Relaxed surfaces of PdPtCu (I4mm)

Miller indices refer to the conventional cell with roughly a = 2.7 Å, c = 11.3 Å. A slab's termination, or an adsorbate's site, needn't be the most stable one. Unless it was free, the lattice is the bulk crystal's, which may come from another functional.

A (103) slab (4 Cu, 4 Pd and 4 Pt atoms), relaxed in RPBE with the first 6 atoms held:
12
Lattice="2.7803 0 0 -1.3901 7.0708 0 0 0 21.1016" pbc="T T F"
Pt 0 2.897 5.925
Pd 1.39 5.353 5.945
Cu 1.391 0.593 5.952
Pt 0 1.307 8.135
Pd 1.39 3.782 8.221
Cu 0 6.086 8.183
Pt 1.391 6.792 10.339
Cu 0.001 4.493 10.414
Pd 1.39 2.188 10.476
Cu 0 2.945 12.634
Pt 1.39 5.203 12.599
Pd 1.39 0.555 12.706

A (103) slab with O added as an adsorbate (8 Cu, 1 O, 8 Pd and 8 Pt atoms), relaxed in RPBE with the first 12 atoms held:
25
Lattice="5.5605 0 0 -1.3901 7.0708 0 0 0 21.1016" pbc="T T F"
Pd 1.389 0.514 5.877
Pd 4.17 0.514 5.877
Cu 0 2.893 5.968
Cu 2.78 2.893 5.968
Pt 1.39 5.149 5.977
Pt 4.17 5.149 5.977
Pd 1.39 2.142 8.135
Pd 4.17 2.142 8.135
Cu 0 4.446 8.174
Cu 2.78 4.446 8.174
Pt 1.39 6.738 8.221
Pt 4.17 6.738 8.221
Pt -0.006 1.226 10.429
Pt 2.787 1.231 10.426
Pd 1.391 3.698 10.416
Pd 4.17 3.724 10.358
Cu 0.011 5.995 10.419
Cu 2.77 6.01 10.443
Cu 1.395 0.467 12.567
Pd 4.173 5.308 12.624
Cu 4.162 0.461 12.679
Pt 0.069 2.836 12.705
Pt 2.714 2.838 12.697
Pd 1.389 5.282 12.658
O 4.166 2.057 13.855

A (103) slab with O added as an adsorbate (8 Cu, 1 O, 8 Pd and 8 Pt atoms), relaxed in RPBE with the first 12 atoms held:
25
Lattice="5.5605 0 0 -1.3901 7.0708 0 0 0 21.1016" pbc="T T F"
Pd 1.389 0.514 5.877
Pd 4.17 0.514 5.877
Cu 0 2.893 5.968
Cu 2.78 2.893 5.968
Pt 1.39 5.149 5.977
Pt 4.17 5.149 5.977
Pd 1.39 2.142 8.135
Pd 4.17 2.142 8.135
Cu 0 4.446 8.174
Cu 2.78 4.446 8.174
Pt 1.39 6.738 8.221
Pt 4.17 6.738 8.221
Pd 1.395 3.775 10.328
Pt 0 1.281 10.409
Pd 4.163 3.765 10.353
Cu -0.019 6.043 10.446
Cu 2.802 6.045 10.446
Pt 2.783 1.222 10.496
Pt 0.012 2.908 12.594
Pt 2.778 2.9 12.627
Pd 1.4 5.329 12.635
Cu 1.412 0.62 12.727
Cu 4.153 0.628 12.734
Pd 4.181 5.237 12.74
O 4.173 6.959 13.781

A (103) slab with O added as an adsorbate (8 Cu, 1 O, 8 Pd and 8 Pt atoms), relaxed in RPBE with the first 12 atoms held:
25
Lattice="5.5605 0 0 -1.3901 7.0708 0 0 0 21.1016" pbc="T T F"
Pt 0 2.897 5.925
Pt 2.781 2.897 5.925
Pd 1.39 5.353 5.945
Pd 4.17 5.353 5.945
Cu 1.391 0.593 5.952
Cu 4.171 0.593 5.952
Pt 0 1.307 8.135
Pt 2.78 1.307 8.135
Pd 1.39 3.782 8.221
Pd 4.17 3.782 8.221
Cu 0 6.086 8.183
Cu 2.78 6.086 8.183
Pt 4.17 6.8 10.326
Cu 0.021 4.511 10.389
Cu 2.761 4.514 10.375
Pt 1.391 6.852 10.396
Pd 1.381 2.209 10.487
Pd 4.184 2.22 10.495
Pt 4.169 5.146 12.529
Cu 2.771 2.951 12.614
Pt 1.394 5.193 12.569
Pd 1.428 0.536 12.761
Pd 4.141 0.531 12.764
Cu 0.016 2.999 12.832
O 0.005 1.431 13.883

A (103) slab with OH added as an adsorbate (8 Cu, 1 H, 1 O, 8 Pd and 8 Pt atoms), relaxed in RPBE with the first 12 atoms held:
26
Lattice="5.5605 0 0 -1.3901 7.0708 0 0 0 21.1016" pbc="T T F"
Pd 1.389 0.514 5.877
Pd 4.17 0.514 5.877
Cu 0 2.893 5.968
Cu 2.78 2.893 5.968
Pt 1.39 5.149 5.977
Pt 4.17 5.149 5.977
Pd 1.39 2.142 8.135
Pd 4.17 2.142 8.135
Cu 0 4.446 8.174
Cu 2.78 4.446 8.174
Pt 1.39 6.738 8.221
Pt 4.17 6.738 8.221
Pd 1.397 3.772 10.323
Pt 0.003 1.262 10.432
Pd 4.168 3.768 10.358
Cu -0.011 6.045 10.439
Cu 2.797 6.048 10.44
Pt 2.782 1.239 10.473
Pt 0.018 2.899 12.581
Pt 2.776 2.906 12.636
Pd 1.399 5.314 12.622
Cu 1.47 0.612 12.706
Cu 4.096 0.618 12.701
Pd 4.181 5.243 12.688
O 4.173 7.04 13.973
H 4.175 6.899 14.933

A (103) slab with OH added as an adsorbate (8 Cu, 1 H, 1 O, 8 Pd and 8 Pt atoms), relaxed in RPBE with the first 12 atoms held:
26
Lattice="5.5605 0 0 -1.3901 7.0708 0 0 0 21.1016" pbc="T T F"
Pd 1.389 0.514 5.877
Pd 4.17 0.514 5.877
Cu 0 2.893 5.968
Cu 2.78 2.893 5.968
Pt 1.39 5.149 5.977
Pt 4.17 5.149 5.977
Pd 1.39 2.142 8.135
Pd 4.17 2.142 8.135
Cu 0 4.446 8.174
Cu 2.78 4.446 8.174
Pt 1.39 6.738 8.221
Pt 4.17 6.738 8.221
Pd 1.402 3.764 10.331
Pt 2.769 1.245 10.44
Pt 0.013 1.254 10.42
Pd 4.18 3.77 10.391
Cu 2.803 6.033 10.437
Cu 0.003 6.034 10.453
Cu 4.165 0.548 12.567
Pt 0.049 2.819 12.61
Pt 2.825 2.858 12.632
Pd 1.463 5.255 12.635
Cu 1.492 0.556 12.735
Pd 4.228 5.251 12.737
O -0.633 6.623 14.278
H 0.045 0.052 14.716

A (103) slab with OH added as an adsorbate (8 Cu, 1 H, 1 O, 8 Pd and 8 Pt atoms), relaxed in RPBE with the first 12 atoms held:
26
Lattice="5.5605 0 0 -1.3901 7.0708 0 0 0 21.1016" pbc="T T F"
Pt 0 2.897 5.925
Pt 2.781 2.897 5.925
Pd 1.39 5.353 5.945
Pd 4.17 5.353 5.945
Cu 1.391 0.593 5.952
Cu 4.171 0.593 5.952
Pt 0 1.307 8.135
Pt 2.78 1.307 8.135
Pd 1.39 3.782 8.221
Pd 4.17 3.782 8.221
Cu 0 6.086 8.183
Cu 2.78 6.086 8.183
Pt 1.381 6.813 10.338
Pt 4.175 6.815 10.336
Cu 0 4.486 10.375
Cu 2.775 4.49 10.381
Pd 1.387 2.196 10.52
Pd 4.166 2.208 10.531
Pt 4.171 5.135 12.531
Pt 1.384 5.152 12.524
Pd 4.167 0.438 12.702
Pd 1.383 0.431 12.79
Cu -0.088 2.887 12.768
Cu 2.857 2.903 12.778
O 1.393 2.291 14.06
H 1.396 2.135 15.018

A (103) slab with OH added as an adsorbate (8 Cu, 1 H, 1 O, 8 Pd and 8 Pt atoms), relaxed in RPBE with the first 12 atoms held:
26
Lattice="5.5605 0 0 -1.3901 7.0708 0 0 0 21.1016" pbc="T T F"
Pt 0 2.897 5.925
Pt 2.781 2.897 5.925
Pd 1.39 5.353 5.945
Pd 4.17 5.353 5.945
Cu 1.391 0.593 5.952
Cu 4.171 0.593 5.952
Pt 0 1.307 8.135
Pt 2.78 1.307 8.135
Pd 1.39 3.782 8.221
Pd 4.17 3.782 8.221
Cu 0 6.086 8.183
Cu 2.78 6.086 8.183
Pt 4.167 6.78 10.329
Cu 0.039 4.494 10.423
Cu 2.738 4.495 10.422
Pt 1.388 6.782 10.409
Pd 1.387 2.173 10.465
Pd 4.169 2.189 10.458
Cu -0.016 2.927 12.616
Cu 2.793 2.933 12.612
Pt 4.17 5.196 12.554
Pd 1.381 0.58 12.703
Pd 4.178 0.585 12.699
Pt 1.387 5.188 12.718
O 1.329 5.18 14.724
H 2.256 5.212 15.027
